Relaxed structures from a DFT study of C on Si's site near the interface of SiO2 on 4H-SiC(1-100)

They can include metastable forms and reference structures, such as a clean host or a free molecule. Learned potentials proposed many of the starting structures, and made any amorphous part.

A periodic cell (C81H4O69Si111, charge -1, net moment 1 μB), relaxed in r2SCAN:
265
Lattice="12.3112 0 0 0 10.0772 0 -0.1149 0.7693 25.09" pbc="T T T"
C 4.61 7.194 0.148
Si 7.627 5.166 0.192
Si 4.532 5.277 0.177
C 7.762 7.069 0.204
C 1.494 7.188 0.238
H 3.039 10.037 0.175
Si 1.482 5.297 0.325
Si 10.753 5.145 0.355
C 10.745 7.039 0.37
Si 6.097 2.697 1.145
Si 3.03 2.788 1.135
C 9.157 4.546 1.131
C 6.078 4.579 1.051
Si 3.06 7.769 1.134
Si 6.165 7.775 1.059
Si 9.188 2.703 1.231
Si 12.296 2.657 1.166
C 12.304 4.541 1.178
C 3.04 4.681 1.189
Si 9.215 7.762 1.199
Si 12.284 7.766 1.187
C 3.046 9.637 1.198
C 12.236 9.644 1.195
C 6.168 9.659 1.162
C 9.195 9.659 1.179
Si 1.501 0.201 2.048
Si 4.593 0.209 2.03
C 1.529 2.095 2.039
C 4.553 2.108 2.011
Si 7.666 0.196 2.094
Si 10.725 0.193 2.101
C 7.636 2.093 2.073
C 10.744 2.087 2.077
Si 6.115 5.224 2.878
Si 9.18 5.222 2.921
C 3.055 7.147 2.922
C 6.146 7.124 2.855
C 9.208 7.118 2.948
C 12.287 7.11 2.943
Si 12.288 5.208 2.954
Si 3.046 5.261 2.958
Si 1.51 2.72 3.831
Si 4.572 2.72 3.808
Si 7.65 2.718 3.84
Si 10.742 2.714 3.842
C 1.513 4.607 3.848
C 4.588 4.611 3.813
C 7.646 4.604 3.805
C 10.729 4.602 3.822
Si 7.662 7.745 3.812
Si 10.749 7.742 3.839
Si 1.512 7.755 3.832
Si 4.603 7.761 3.793
C 1.5 9.644 3.824
C 4.593 9.649 3.809
C 7.668 9.633 3.846
C 10.736 9.63 3.856
Si 3.047 0.195 4.705
Si 6.122 0.197 4.713
Si 9.203 0.196 4.735
Si 12.279 0.195 4.727
C 3.043 2.09 4.706
C 6.109 2.091 4.697
C 9.199 2.091 4.722
C 12.277 2.092 4.718
Si 1.503 5.23 5.628
Si 4.584 5.239 5.598
Si 7.658 5.232 5.592
Si 10.732 5.238 5.607
C 1.505 7.128 5.619
C 4.596 7.134 5.584
C 7.663 7.127 5.589
C 10.743 7.128 5.609
Si 3.032 2.719 6.48
Si 6.121 2.72 6.467
Si 9.201 2.724 6.499
Si 12.272 2.724 6.492
C 3.05 4.607 6.506
C 6.119 4.606 6.479
C 9.201 4.609 6.49
C 12.261 4.61 6.513
Si 3.053 7.751 6.494
Si 6.136 7.756 6.485
Si 9.203 7.758 6.487
Si 12.269 7.753 6.515
C 3.042 9.64 6.485
C 6.128 9.644 6.481
C 9.209 9.647 6.502
C 12.278 9.642 6.499
C 4.581 2.089 7.333
C 1.488 2.089 7.369
C 7.658 2.098 7.364
C 10.742 2.108 7.407
Si 1.501 10.272 7.38
Si 4.584 10.27 7.357
Si 7.666 10.281 7.367
Si 10.748 10.284 7.392
Si 3.05 5.229 8.292
Si 6.121 5.237 8.255
Si 9.208 5.242 8.269
Si 12.242 5.24 8.305
C 3.053 7.126 8.284
C 6.152 7.129 8.267
C 9.206 7.136 8.255
C 12.251 7.129 8.314
Si 1.478 2.708 9.137
Si 4.582 2.716 9.087
Si 7.662 2.722 9.135
C 7.66 4.62 9.129
Si 4.621 7.74 9.148
C 4.591 9.624 9.125
C 7.673 9.65 9.133
Si 10.737 2.731 9.206
C 1.478 4.597 9.162
C 4.605 4.601 9.18
C 10.71 4.629 9.248
Si 1.497 7.751 9.166
Si 7.698 7.774 9.156
Si 10.696 7.77 9.201
C 1.495 9.637 9.164
C 10.757 9.654 9.162
C 3.042 2.055 9.922
C 6.101 2.077 9.96
C 9.185 2.068 10.041
Si 3.054 10.236 10.012
Si 6.126 10.272 9.991
Si 9.212 10.256 10.029
C -0.026 2.108 10.122
Si -0.029 10.281 10.085
Si 1.458 5.242 10.927
Si 7.681 5.283 10.881
C 1.479 7.132 10.947
C 4.687 7.114 10.937
Si 4.651 5.218 10.989
C 7.827 7.234 10.983
Si 10.666 5.307 11.061
C 10.535 7.242 11.059
Si 3.028 2.71 11.617
Si 6.066 2.679 11.706
Si 9.201 2.681 11.801
C 3.022 4.598 11.752
C 9.114 4.559 11.833
Si 3.106 7.7 11.78
Si 6.221 7.809 11.818
Si 12.209 7.778 11.826
C 9.152 7.883 11.767
C 9.214 9.514 11.777
C 3.073 9.572 11.797
C 6.128 9.674 11.762
Si -0.045 2.751 11.941
C 6.219 4.56 11.868
C 12.234 4.664 11.946
C -0.02 9.627 11.884
C 4.511 2.098 12.599
C 7.603 2.083 12.612
Si 7.664 10.283 12.625
C 10.702 2.026 12.716
C 1.599 2.056 12.656
Si 1.564 10.227 12.683
Si 4.591 10.28 12.655
Si 10.738 10.211 12.771
O 8.688 4.902 13.213
O 3.278 6.929 13.236
O 9.076 7.557 13.194
O 12.221 7.118 13.33
O 6.47 7.454 13.433
Si 7.139 4.404 13.531
Si 2.976 5.339 13.455
Si 0.069 5.521 13.621
H 10.619 2.386 13.751
O 7.292 2.781 13.883
O 2.115 2.517 13.965
Si 3.758 2.778 14.132
O 7.705 9.667 14.141
H 4.638 9.824 14.061
O 1.55 5.26 14.208
Si 7.815 8.035 14.187
O 1.742 9.726 14.22
O 3.981 4.406 14.343
O 10.825 9.76 14.359
O 11.378 5.107 14.821
O 6.591 5.067 14.861
O 4.208 2.087 15.502
O 2.865 7.753 15.724
Si 1.812 8.995 15.651
O 7.886 7.721 15.785
Si 11.251 9.386 15.879
O 0.298 8.492 15.958
Si 11.366 4.682 16.375
Si 6.126 5.137 16.393
O 11.054 3.095 16.455
O 5.14 6.423 16.506
O 11.601 0.622 16.738
O 10.067 8.659 16.674
O 2.319 10.092 16.749
Si 4.029 7.53 16.841
Si 4.209 2.834 16.936
O 5.498 3.779 17.009
O 2.977 3.866 17.114
O 0.482 4.933 17.139
O 10.174 5.446 17.131
O 4.663 9.026 17.133
O 7.478 5.216 17.221
Si 8.578 8.307 17.179
Si 11.735 2.022 17.456
O 0.964 2.427 17.738
Si 3.609 10.143 17.74
Si 1.554 3.934 17.852
O 7.808 9.588 17.889
O 4.187 1.568 17.955
Si 8.822 5.507 18.01
O 3.245 7.101 18.201
O 8.669 7.118 18.315
O 11.043 2.096 18.908
O 8.895 4.34 19.153
O 3.185 9.581 19.205
O 1.821 4.346 19.39
Si 8.021 10.161 19.438
Si 3.323 7.995 19.555
O 9.593 9.758 19.592
O 7.892 1.751 19.739
O 4.804 7.736 20.139
Si 8.555 3.214 20.305
O 11.681 8.126 20.345
O 7.005 9.276 20.404
Si 11.283 2.128 20.512
O 2.071 7.578 20.459
Si 10.663 9.349 20.731
Si 1.201 4.326 20.883
O 0.197 3.061 20.992
Si 6.104 8.044 21.047
O 11.539 10.688 21.027
O 9.902 2.748 21.079
O 0.376 5.718 21.081
Si 0.601 7.326 21.078
O 6.924 6.65 21.231
O 7.787 4.154 21.429
O 9.659 8.969 21.93
O 2.426 4.128 21.956
Si 7.8 5.627 22.159
O 9.235 6.421 22.334
O 5.489 8.352 22.504
O 0.62 7.904 22.572
Si 9.366 7.886 23.064
O 2.938 8.965 23.106
Si 2.739 4.508 23.502
Si 1.408 8.795 23.649
Si 4.478 8.928 23.609
O 7.317 5.459 23.71
O 0.767 10.308 23.683
O 4.971 10.494 23.733
O 4.092 5.419 23.75
O 7.647 0.903 23.859
O 10.494 0.875 23.887
O 1.458 5.428 23.909
O 7.989 8.238 23.892
H 10.696 5.503 24.032
O 10.644 8.125 24.037
Si 11.983 1.041 24.57
Si 6.171 1.119 24.561
Si 9.071 1.21 24.606
O 2.856 3.261 24.574
O -0.092 2.66 24.77
O 5.957 2.729 24.751
O 9.08 2.832 24.816

A periodic cell (C81H4O69Si111, charge -2), relaxed in r2SCAN:
265
Lattice="12.3112 0 0 0 10.0772 0 -0.1149 0.7693 25.09" pbc="T T T"
C 4.609 7.192 0.145
Si 7.624 5.166 0.198
Si 4.527 5.273 0.179
C 7.758 7.064 0.205
C 1.492 7.187 0.236
H 3.033 10.038 0.173
Si 1.476 5.296 0.331
Si 10.746 5.141 0.356
C 10.743 7.036 0.367
C 6.071 4.576 1.046
Si 6.089 2.696 1.147
Si 3.023 2.787 1.139
C 9.152 4.543 1.129
Si 3.059 7.768 1.135
Si 6.165 7.772 1.06
Si 9.182 2.702 1.236
Si 12.287 2.655 1.17
C 12.297 4.538 1.176
C 3.034 4.678 1.184
Si 9.212 7.759 1.198
Si 12.28 7.764 1.189
C 3.041 9.637 1.196
C 12.23 9.642 1.194
C 6.164 9.657 1.16
C 9.19 9.656 1.179
Si 4.588 0.207 2.032
C 1.52 2.094 2.042
C 4.545 2.106 2.014
Si 1.496 0.201 2.051
Si 7.66 0.196 2.097
Si 10.719 0.19 2.106
C 7.627 2.093 2.076
C 10.736 2.084 2.081
Si 6.118 5.228 2.872
Si 9.174 5.223 2.919
C 3.055 7.145 2.917
C 6.147 7.125 2.851
C 9.209 7.115 2.944
C 12.287 7.108 2.941
Si 12.288 5.209 2.954
Si 3.042 5.261 2.955
Si 1.503 2.72 3.838
Si 4.564 2.721 3.813
Si 7.642 2.719 3.847
Si 10.733 2.715 3.848
C 1.512 4.607 3.847
C 4.587 4.612 3.81
C 7.642 4.603 3.803
C 10.727 4.602 3.822
Si 7.663 7.744 3.809
Si 10.749 7.742 3.838
Si 1.513 7.755 3.831
Si 4.601 7.762 3.792
C 1.497 9.643 3.823
C 4.589 9.647 3.808
C 7.665 9.633 3.845
C 10.732 9.628 3.856
Si 3.045 0.193 4.706
Si 6.117 0.198 4.714
Si 9.201 0.195 4.737
Si 12.274 0.195 4.728
C 3.034 2.088 4.709
C 6.099 2.09 4.7
C 9.19 2.09 4.726
C 12.268 2.092 4.72
Si 1.503 5.226 5.628
Si 4.585 5.239 5.597
Si 7.657 5.228 5.592
Si 10.733 5.238 5.609
C 1.508 7.125 5.615
C 4.599 7.132 5.58
C 7.667 7.125 5.584
C 10.746 7.126 5.606
Si 3.025 2.72 6.481
Si 6.115 2.721 6.469
Si 9.193 2.725 6.501
Si 12.267 2.724 6.495
C 3.051 4.606 6.505
C 6.119 4.605 6.479
C 9.201 4.608 6.491
C 12.261 4.609 6.515
Si 3.056 7.752 6.49
Si 6.141 7.757 6.482
Si 9.204 7.759 6.484
Si 12.273 7.752 6.512
C 3.043 9.64 6.484
C 6.129 9.645 6.48
C 9.21 9.647 6.502
C 12.28 9.641 6.498
C 4.574 2.09 7.338
C 1.482 2.087 7.373
C 7.65 2.096 7.368
C 10.736 2.109 7.41
Si 1.502 10.268 7.38
Si 4.583 10.271 7.355
Si 7.667 10.277 7.367
Si 10.746 10.285 7.391
Si 3.056 5.232 8.289
Si 6.123 5.239 8.254
Si 9.213 5.244 8.268
Si 12.244 5.241 8.305
C 3.058 7.127 8.281
C 6.157 7.129 8.262
C 9.212 7.136 8.252
C 12.254 7.128 8.31
Si 1.476 2.707 9.139
Si 4.581 2.717 9.091
Si 7.659 2.721 9.136
C 7.664 4.621 9.13
Si 4.628 7.741 9.142
C 4.595 9.625 9.126
C 7.676 9.65 9.135
Si 10.734 2.732 9.206
C 1.482 4.597 9.163
C 4.609 4.6 9.181
Si 1.5 7.752 9.16
Si 7.701 7.776 9.151
Si 10.703 7.772 9.198
C 1.498 9.636 9.165
C 10.761 9.655 9.162
C 10.714 4.629 9.251
C 3.039 2.054 9.924
C 6.098 2.076 9.963
C 9.182 2.069 10.043
Si 3.055 10.238 10.011
Si 6.132 10.27 9.992
Si 9.213 10.257 10.028
C -0.029 2.107 10.123
Si -0.022 10.279 10.084
Si 1.463 5.243 10.924
Si 7.687 5.285 10.878
C 1.488 7.133 10.945
C 4.693 7.113 10.934
Si 4.656 5.216 10.985
C 7.835 7.235 10.982
Si 10.671 5.307 11.059
C 10.541 7.242 11.059
Si 3.03 2.711 11.614
Si 6.066 2.679 11.704
Si 9.201 2.681 11.8
C 3.026 4.598 11.754
C 9.119 4.56 11.836
Si 3.115 7.7 11.777
Si 6.226 7.811 11.812
Si 12.215 7.778 11.819
C 9.162 7.882 11.764
C 9.224 9.512 11.777
C 3.083 9.571 11.799
C 6.134 9.673 11.765
Si -0.044 2.748 11.938
C 6.223 4.562 11.87
C 12.239 4.662 11.948
C -0.013 9.627 11.886
C 4.512 2.096 12.601
C 7.604 2.083 12.612
Si 7.671 10.285 12.618
C 10.702 2.023 12.715
C 1.601 2.055 12.654
Si 1.57 10.229 12.673
Si 4.599 10.277 12.655
Si 10.744 10.208 12.765
O 8.692 4.902 13.22
O 3.282 6.929 13.238
O 9.085 7.555 13.198
O 12.231 7.119 13.327
O 6.477 7.455 13.432
Si 7.141 4.403 13.526
Si 2.979 5.338 13.452
Si 0.077 5.522 13.615
H 10.619 2.381 13.751
O 7.292 2.783 13.887
O 2.114 2.518 13.969
Si 3.757 2.778 14.127
O 7.717 9.669 14.139
H 4.65 9.83 14.067
O 1.556 5.262 14.213
Si 7.822 8.038 14.18
O 1.748 9.731 14.218
O 3.981 4.406 14.349
O 10.832 9.765 14.362
O 11.386 5.113 14.822
O 6.591 5.068 14.86
O 4.204 2.088 15.503
Si 1.817 9 15.643
O 2.871 7.757 15.722
O 7.89 7.722 15.783
Si 11.257 9.387 15.876
O 0.305 8.496 15.961
Si 11.37 4.684 16.371
Si 6.128 5.137 16.389
O 11.061 3.095 16.453
O 5.144 6.425 16.512
O 11.601 0.62 16.746
O 10.075 8.657 16.674
O 2.323 10.093 16.748
Si 4.032 7.532 16.839
Si 4.21 2.836 16.932
O 5.498 3.781 17.011
O 2.978 3.867 17.122
O 0.482 4.933 17.145
O 10.177 5.442 17.132
O 4.667 9.027 17.137
O 7.478 5.214 17.221
Si 8.582 8.307 17.172
Si 11.737 2.022 17.456
O 0.966 2.427 17.742
Si 3.611 10.146 17.738
Si 1.555 3.934 17.856
O 7.813 9.588 17.887
O 4.189 1.57 17.955
Si 8.823 5.506 18.008
O 3.242 7.105 18.197
O 8.672 7.117 18.311
O 11.042 2.102 18.907
O 8.897 4.339 19.15
O 3.186 9.584 19.203
O 1.82 4.345 19.394
Si 8.023 10.16 19.436
Si 3.324 7.997 19.551
O 9.595 9.762 19.592
O 7.89 1.751 19.736
O 4.806 7.736 20.128
Si 8.551 3.215 20.304
O 11.686 8.131 20.338
O 7.004 9.275 20.4
Si 11.28 2.131 20.512
O 2.072 7.577 20.454
Si 10.665 9.349 20.731
Si 1.199 4.329 20.888
O 0.191 3.066 20.991
Si 6.102 8.043 21.046
O 11.54 10.691 21.023
O 9.897 2.747 21.078
O 0.374 5.722 21.076
Si 0.603 7.33 21.079
O 6.918 6.648 21.225
O 7.78 4.154 21.422
O 9.662 8.963 21.925
O 2.42 4.129 21.959
Si 7.794 5.628 22.161
O 9.231 6.421 22.32
O 5.478 8.355 22.495
O 0.621 7.911 22.568
Si 9.363 7.882 23.064
O 2.935 8.969 23.104
Si 2.731 4.511 23.51
Si 4.475 8.928 23.613
O 4.083 5.423 23.744
O 7.309 5.459 23.706
Si 1.407 8.797 23.655
O 0.759 10.307 23.681
O 4.971 10.494 23.727
O 7.643 0.904 23.856
O 10.488 0.874 23.884
O 1.448 5.431 23.908
O 7.984 8.238 23.881
H 10.686 5.508 24.029
O 10.643 8.119 24.032
Si 11.976 1.039 24.575
Si 6.168 1.117 24.565
Si 9.065 1.208 24.611
O 2.849 3.26 24.573
O -0.099 2.658 24.771
O 5.952 2.726 24.751
O 9.074 2.83 24.819

A periodic cell (C81H4O69Si111, charge -2), relaxed in r2SCAN:
265
Lattice="12.3112 0 0 0 10.0772 0 -0.1149 0.7693 25.09" pbc="T T T"
C 4.601 7.197 0.142
Si 7.62 5.166 0.184
Si 4.524 5.282 0.175
C 7.757 7.072 0.195
C 1.483 7.188 0.229
H 3.023 10.038 0.167
Si 1.472 5.298 0.316
Si 10.744 5.147 0.352
C 10.738 7.039 0.364
C 6.07 4.58 1.045
Si 6.091 2.695 1.138
Si 3.021 2.787 1.13
C 9.148 4.544 1.124
Si 3.047 7.769 1.127
Si 6.158 7.776 1.052
Si 9.18 2.7 1.227
Si 12.289 2.655 1.163
C 12.295 4.542 1.174
C 3.027 4.682 1.182
Si 9.209 7.761 1.196
Si 12.275 7.765 1.184
C 3.035 9.637 1.19
C 12.229 9.643 1.189
C 6.162 9.659 1.153
C 9.188 9.657 1.173
Si 1.493 0.199 2.048
Si 4.584 0.208 2.021
C 1.521 2.093 2.032
C 4.545 2.106 2
Si 7.659 0.193 2.091
Si 10.718 0.191 2.1
C 7.628 2.09 2.062
C 10.738 2.086 2.071
C 6.139 7.122 2.842
Si 6.103 5.222 2.879
Si 9.173 5.217 2.921
C 3.038 7.144 2.907
C 9.201 7.114 2.94
C 12.277 7.108 2.937
Si 12.274 5.207 2.956
Si 3.035 5.256 2.953
Si 1.503 2.713 3.828
Si 4.563 2.715 3.804
Si 7.644 2.711 3.833
Si 10.733 2.71 3.843
C 1.501 4.604 3.844
C 4.575 4.605 3.799
C 7.636 4.598 3.796
C 10.72 4.597 3.816
Si 7.656 7.74 3.813
Si 10.74 7.738 3.844
Si 1.5 7.753 3.835
Si 4.587 7.757 3.778
C 1.49 9.642 3.82
C 4.584 9.646 3.792
C 7.661 9.629 3.837
C 10.729 9.627 3.849
Si 3.04 0.189 4.704
Si 6.113 0.191 4.707
Si 9.195 0.187 4.741
Si 12.27 0.191 4.735
C 3.035 2.086 4.698
C 6.103 2.085 4.684
C 9.192 2.085 4.714
C 12.272 2.09 4.715
C 4.571 7.127 5.546
Si 1.489 5.235 5.634
Si 4.577 5.232 5.589
Si 7.648 5.231 5.594
Si 10.723 5.233 5.611
C 1.49 7.129 5.614
C 7.654 7.123 5.575
C 10.735 7.123 5.606
Si 3.032 2.711 6.484
Si 6.117 2.706 6.468
Si 9.195 2.713 6.504
Si 12.261 2.719 6.505
C 3.039 4.602 6.495
C 6.108 4.591 6.457
C 9.192 4.601 6.481
C 12.252 4.608 6.512
Si 3.042 7.745 6.492
Si 6.106 7.747 6.456
Si 9.194 7.748 6.502
Si 12.255 7.751 6.536
C 3.036 9.636 6.472
C 6.115 9.635 6.46
C 9.205 9.637 6.495
C 12.267 9.641 6.5
C 4.577 2.079 7.325
C 7.653 2.071 7.347
C 1.486 2.089 7.364
C 10.735 2.106 7.408
Si 1.497 10.267 7.384
Si 4.582 10.258 7.359
Si 7.658 10.255 7.372
Si 10.735 10.277 7.414
Si 6.12 5.232 8.244
C 6.106 7.117 8.184
Si 3.041 5.232 8.298
Si 9.19 5.241 8.284
Si 12.233 5.246 8.319
C 3.039 7.123 8.27
C 9.193 7.129 8.255
C 12.236 7.135 8.324
Si 1.473 2.712 9.147
Si 4.589 2.706 9.089
Si 7.662 2.695 9.133
C 7.651 4.564 9.085
Si 4.617 7.721 9.149
C 1.497 9.64 9.15
C 4.589 9.611 9.115
C 7.668 9.62 9.117
Si 10.731 2.738 9.225
C 1.475 4.6 9.16
C 4.599 4.594 9.165
Si 7.641 7.719 9.155
Si 1.49 7.751 9.18
C 10.752 9.655 9.175
C 10.701 4.644 9.253
Si 10.671 7.773 9.258
C 3.044 2.051 9.918
C 6.1 2.054 9.952
C 9.187 2.064 10.045
Si 3.059 10.226 10.012
Si 6.134 10.242 9.993
C -0.026 2.123 10.12
Si 9.2 10.24 10.061
Si -0.021 10.294 10.097
Si 7.622 5.263 10.832
C 7.528 7.037 10.78
Si 1.461 5.257 10.937
C 4.634 7.116 10.94
Si 4.651 5.229 10.988
C 1.495 7.14 10.95
Si 10.642 5.37 11.099
C 10.63 7.302 11.114
Si 3.039 2.705 11.62
Si 6.074 2.655 11.709
C 3.026 4.589 11.746
Si 9.233 2.68 11.827
C 9.094 4.569 11.808
Si 3.095 7.695 11.775
Si 6.253 7.755 11.777
C 3.09 9.572 11.793
C 6.149 9.646 11.755
C 9.255 9.644 11.813
C 6.189 4.514 11.854
C 12.236 4.685 11.945
Si 12.242 7.831 11.866
C 0.058 9.677 11.86
Si -0.041 2.765 11.962
C 9.92 8.291 12.255
C 4.521 2.071 12.594
C 7.613 2.085 12.611
Si 4.619 10.249 12.643
Si 7.69 10.285 12.616
C 10.746 2.039 12.747
C 1.619 2.071 12.662
Si 1.596 10.254 12.671
Si 10.784 10.145 12.782
O 8.656 4.95 13.178
O 3.268 6.921 13.241
O 0.016 7.135 13.358
O 6.555 7.436 13.408
O 9.24 7.644 13.355
Si 7.125 4.416 13.498
Si 2.99 5.327 13.45
Si 0.102 5.533 13.619
H 10.678 2.431 13.772
O 7.301 2.799 13.877
O 2.143 2.519 13.975
Si 3.786 2.768 14.122
O 7.702 9.682 14.14
H 4.649 9.796 14.052
O 1.572 5.22 14.218
Si 7.874 8.055 14.177
O 1.763 9.74 14.213
O 4.005 4.398 14.336
O 10.891 9.889 14.434
O 6.584 5.067 14.845
O 11.401 5.125 14.823
O 4.237 2.089 15.504
Si 1.828 9.015 15.639
O 2.882 7.771 15.725
O 7.864 7.742 15.797
Si 11.27 9.412 15.915
O 0.323 8.52 15.989
O 11.094 3.085 16.446
Si 11.387 4.679 16.364
Si 6.14 5.144 16.372
O 5.154 6.429 16.516
O 10.076 8.656 16.681
O 2.348 10.114 16.737
Si 4.046 7.541 16.834
O 11.602 0.59 16.878
Si 4.232 2.843 16.928
O 5.511 3.797 17.019
O 2.99 3.863 17.12
O 0.497 4.932 17.145
O 10.196 5.426 17.145
O 4.683 9.032 17.145
O 7.497 5.215 17.2
Si 8.58 8.31 17.164
Si 11.747 2.033 17.484
Si 3.629 10.159 17.729
O 0.978 2.428 17.777
Si 1.57 3.935 17.853
O 7.813 9.593 17.897
O 4.214 1.58 17.958
Si 8.832 5.513 17.997
O 3.257 7.113 18.199
O 8.678 7.121 18.312
O 11.036 2.176 18.929
O 8.888 4.358 19.161
O 3.196 9.601 19.198
O 1.832 4.356 19.394
Si 8.023 10.174 19.431
Si 3.33 8.016 19.54
O 9.597 9.79 19.599
O 7.89 1.765 19.741
O 4.803 7.753 20.146
Si 8.551 3.228 20.301
O 11.691 8.156 20.336
O 7.011 9.293 20.413
Si 11.275 2.164 20.527
O 2.078 7.602 20.454
Si 10.67 9.375 20.725
Si 1.203 4.344 20.878
O 0.19 3.09 21.022
Si 6.107 8.061 21.044
O 11.538 10.718 21.03
O 9.888 2.767 21.103
O 0.382 5.74 21.07
Si 0.608 7.347 21.062
O 6.925 6.666 21.231
O 7.772 4.162 21.429
O 9.672 8.972 21.925
O 2.43 4.142 21.951
Si 7.796 5.635 22.151
O 9.235 6.422 22.331
O 5.493 8.361 22.507
O 0.617 7.912 22.563
Si 9.37 7.889 23.056
O 2.932 8.97 23.103
Si 2.733 4.511 23.498
Si 1.401 8.799 23.643
Si 4.473 8.932 23.604
O 7.311 5.466 23.703
O 0.763 10.313 23.68
O 4.961 10.5 23.729
O 4.086 5.422 23.75
O 7.64 0.904 23.854
O 10.489 0.874 23.884
O 1.448 5.428 23.902
O 7.992 8.239 23.887
H 10.688 5.5 24.031
O 10.646 8.124 24.033
Si 11.976 1.043 24.567
Si 6.165 1.121 24.556
Si 9.065 1.209 24.602
O 2.848 3.263 24.567
O 5.952 2.731 24.741
O -0.1 2.662 24.765
O 9.075 2.832 24.81
